Relaxed structures from a DFT study of perovskite SrTiO3 with 4 Ba for Sr in 8 formula units; one quasi-random cell, (111) film at +2% biaxial strain

They can include metastable forms, forms that only their symmetry keeps from distorting, and reference structures, such as a clean host or a free molecule. Many lattices were held, and may come from another functional. Learned potentials proposed many of the starting structures, and made any amorphous part.

A crystal, started in the perovskite structure (4 Ba, 24 O, 4 Sr and 8 Ti atoms), loosely relaxed in PBEsol while clamped as a (111) film:
40
Lattice="7.9709 -0.0888 -0.063 -0.0688 7.9508 -0.063 -0.0688 -0.0888 7.9766" pbc="T T T"
O 5.991 1.844 -0.012
O 1.977 1.889 0.023
O 5.976 5.918 -0.043
O 1.95 5.955 -0.008
Ti 5.855 5.981 1.828
O 4 1.861 1.949
Ti 1.857 1.999 1.895
Ti 5.88 1.957 1.859
O 3.968 5.901 1.931
Ti 1.832 6.02 1.864
O 5.966 7.829 1.932
O 1.895 7.872 1.946
O -0.001 1.908 2.012
O 5.98 3.834 1.964
O 1.935 3.879 1.987
O -0.033 5.922 2.01
Sr 7.84 3.934 3.832
Ba 3.918 -0.059 3.934
Sr 7.876 -0.063 3.868
Ba 3.882 3.925 3.9
O 5.957 5.841 3.948
O 5.994 1.839 3.976
O 1.912 1.865 4.008
O 1.886 5.875 3.981
Ti 5.855 1.922 5.845
Ti 5.823 5.934 5.828
Ti 1.82 1.957 5.872
O 5.94 3.794 5.918
O 3.934 5.861 5.946
Ti 1.792 5.968 5.854
O 5.915 7.785 5.917
O -0.036 1.838 6.003
O 3.968 1.825 5.975
O 1.895 3.836 5.954
O -0.069 5.897 5.962
O 1.891 7.826 5.962
Sr 3.844 -0.059 7.883
Sr 7.844 -0.107 7.856
Ba 7.837 3.834 7.86
Ba 3.847 3.881 7.888

A crystal, started in the perovskite structure (BaSrTi2O6), relaxed in PBEsol while clamped as a (111) film:
{"group": "Cc", "cell": {"a": 11.173, "b": 11.37, "c": 7.959, "beta": 91.55}, "sites": [["Ba", "4a", 0.2482, 0.2498, 0.9982], ["Ba", "4a", 0.4978, 0.0001, 0.9984], ["O", "4a", 0.0034, 0.2459, 0.9887], ["O", "4a", 0.0072, 0.2468, 0.4883], ["O", "4a", 0.1283, 0.122, 0.2405], ["O", "4a", 0.1299, 0.1234, 0.7361], ["O", "4a", 0.133, 0.3755, 0.7391], ["O", "4a", 0.1333, 0.3749, 0.244], ["O", "4a", 0.2513, 0.0009, 0.4882], ["O", "4a", 0.2594, 0.4987, 0.4889], ["O", "4a", 0.3792, 0.1294, 0.7385], ["O", "4a", 0.3795, 0.1289, 0.2424], ["O", "4a", 0.382, 0.3758, 0.7392], ["O", "4a", 0.3839, 0.3777, 0.24], ["Sr", "4a", 0.2437, 0.2493, 0.5046], ["Sr", "4a", 0.4947, 0.4999, 0.0041], ["Ti", "4a", 0.2398, 0.0005, 0.2532], ["Ti", "4a", 0.2453, 0.4993, 0.2551], ["Ti", "4a", 0.4922, 0.2526, 0.2548], ["Ti", "4a", 0.4927, 0.2525, 0.7535]]}

A crystal, started in the perovskite structure (BaSrTi2O6), relaxed in r2SCAN+rVV10 while clamped as a (111) film:
{"group": "Cc", "cell": {"a": 11.206, "b": 11.396, "c": 7.978, "beta": 91.52}, "sites": [["Ba", "4a", 0.2484, 0.2499, 0.9977], ["Ba", "4a", 0.4981, 0.0001, 0.9981], ["O", "4a", 0.0029, 0.2455, 0.9886], ["O", "4a", 0.0071, 0.2464, 0.4882], ["O", "4a", 0.1282, 0.1216, 0.2412], ["O", "4a", 0.1295, 0.1228, 0.7367], ["O", "4a", 0.1332, 0.3757, 0.7394], ["O", "4a", 0.1335, 0.375, 0.2445], ["O", "4a", 0.2506, 0.0012, 0.4882], ["O", "4a", 0.2594, 0.4984, 0.4886], ["O", "4a", 0.379, 0.13, 0.7387], ["O", "4a", 0.3792, 0.1295, 0.2433], ["O", "4a", 0.3822, 0.3758, 0.7396], ["O", "4a", 0.3839, 0.3775, 0.2406], ["Sr", "4a", 0.2446, 0.2495, 0.5031], ["Sr", "4a", 0.4955, 0.4998, 0.0025], ["Ti", "4a", 0.2394, 0.0004, 0.2533], ["Ti", "4a", 0.2454, 0.4994, 0.2552], ["Ti", "4a", 0.492, 0.2529, 0.2549], ["Ti", "4a", 0.4926, 0.2529, 0.7535]]}

A crystal, started in the perovskite structure (BaSrTi2O6), relaxed in LDA while clamped as a (111) film:
{"group": "Cc", "cell": {"a": 11.034, "b": 11.255, "c": 7.887, "beta": 91.55}, "sites": [["Ba", "4a", 0.2489, 0.2499, 0.9976], ["Ba", "4a", 0.4986, 0.0001, 0.9979], ["O", "4a", 0.0021, 0.2459, 0.9898], ["O", "4a", 0.0066, 0.2468, 0.4896], ["O", "4a", 0.1272, 0.1224, 0.2409], ["O", "4a", 0.1289, 0.124, 0.7368], ["O", "4a", 0.1317, 0.3747, 0.7397], ["O", "4a", 0.1322, 0.3739, 0.2443], ["O", "4a", 0.2501, 0.0012, 0.4895], ["O", "4a", 0.2586, 0.4983, 0.49], ["O", "4a", 0.378, 0.1285, 0.7389], ["O", "4a", 0.3782, 0.1281, 0.2429], ["O", "4a", 0.3809, 0.3761, 0.7398], ["O", "4a", 0.383, 0.3783, 0.2403], ["Sr", "4a", 0.2453, 0.2494, 0.5036], ["Sr", "4a", 0.4962, 0.4999, 0.003], ["Ti", "4a", 0.2418, 0.0004, 0.2519], ["Ti", "4a", 0.2474, 0.4994, 0.2539], ["Ti", "4a", 0.4942, 0.2523, 0.2534], ["Ti", "4a", 0.4948, 0.2523, 0.7524]]}
